Relaxed structures: I4/mcm TlSe(110) on Fd-3m Si(100)

3 cells of TlSe(110) on 8 of Si(100), with [1-10] along [010]; the film is strained by +2.9% and −4.5% in the plane and +0.9% along its normal. The learned potential PET-MAD placed the film on the substrate, for up to three pairs of terminations. DFT then relaxed up to 6 Å on each side of the interface, with the rest of the substrate held and the rest of the film rigid, and the same atoms of each slab alone.

The strained slab of I4/mcm TlSe(110) alone (48 Se and 48 Tl atoms), relaxed in r2SCAN+rVV10:
96
Lattice="-7.6806 7.6806 0 -3.8403 -11.5209 0 0 0 35.84" pbc="T T F"
Tl -6.636 -5.892 6.744
Tl -1.516 -0.77 6.743
Tl -7.917 0.507 6.743
Se -3.363 -6.429 7.269
Se -9.764 -5.15 7.267
Se -4.643 -0.029 7.267
Se -4.619 -10.5 9.259
Tl -4.476 -7.835 9.267
Se -7.205 -7.515 9.32
Tl -2.214 -5.062 9.268
Se -5.899 -4.099 9.259
Tl -8.615 -3.783 9.266
Se -2.084 -2.394 9.32
Tl -5.755 -1.434 9.266
Se -8.485 -1.116 9.32
Tl -3.495 1.339 9.267
Se -7.178 2.3 9.259
Tl -7.035 4.965 9.265
Se -3.346 -6.446 11.31
Se -9.747 -5.166 11.309
Se -4.627 -0.045 11.309
Tl -6.517 -5.76 12.139
Tl -1.396 -0.639 12.139
Tl -7.797 0.64 12.138
Tl -3.954 -3.211 12.229
Tl -10.355 -1.932 12.229
Tl -5.235 3.188 12.228
Se -5.903 -8.985 13.025
Se -7.183 -2.584 13.025
Se -8.463 3.816 13.025
Tl -4.625 -7.716 15.057
Se -8.328 -6.553 15.053
Tl -2.06 -5.138 15.052
Se -4.757 -5.022 15.054
Tl -8.46 -3.858 15.052
Se -11.158 -3.742 15.054
Se -3.208 -1.432 15.053
Tl -5.905 -1.315 15.057
Se -9.608 -0.152 15.053
Tl -3.34 1.263 15.052
Se -6.037 1.379 15.054
Tl -7.185 5.085 15.057
Se -5.904 -8.988 17.085
Se -7.185 -2.587 17.085
Se -8.465 3.813 17.085
Tl -6.541 -5.782 17.923
Tl -3.978 -3.222 17.926
Tl -10.379 -1.942 17.926
Tl -1.421 -0.661 17.923
Tl -7.821 0.619 17.923
Tl -5.258 3.178 17.926
Se -3.343 -6.424 18.766
Se -9.743 -5.144 18.766
Se -4.623 -0.024 18.766
Se -4.488 -10.393 20.794
Tl -4.62 -7.698 20.793
Se -7.317 -7.582 20.794
Tl -2.065 -5.156 20.798
Se -5.768 -3.993 20.794
Tl -8.465 -3.876 20.798
Se -2.197 -2.462 20.794
Tl -5.9 -1.297 20.793
Se -8.597 -1.182 20.794
Tl -3.345 1.245 20.798
Se -7.048 2.408 20.794
Tl -7.18 5.103 20.793
Se -3.344 -6.428 22.826
Se -9.745 -5.148 22.826
Se -4.624 -0.027 22.826
Tl -6.539 -5.782 23.667
Tl -3.981 -3.222 23.664
Tl -10.382 -1.942 23.664
Tl -1.418 -0.662 23.667
Tl -7.819 0.618 23.667
Tl -5.261 3.179 23.664
Se -5.906 -8.987 24.57
Se -7.186 -2.586 24.57
Se -8.466 3.814 24.57
Se -8.459 -6.652 26.521
Se -3.338 -1.531 26.521
Se -9.739 -0.251 26.521
Tl -4.794 -7.599 26.628
Tl -1.921 -5.274 26.591
Se -4.636 -4.942 26.572
Tl -8.322 -3.994 26.591
Se -11.037 -3.662 26.572
Tl -6.075 -1.198 26.628
Tl -3.201 1.126 26.591
Se -5.917 1.458 26.572
Tl -7.355 5.202 26.628
Se -5.899 -9.039 28.605
Se -7.179 -2.638 28.605
Se -8.459 3.762 28.605
Tl -3.888 -3.13 29.141
Tl -10.288 -1.849 29.141
Tl -5.168 3.271 29.141
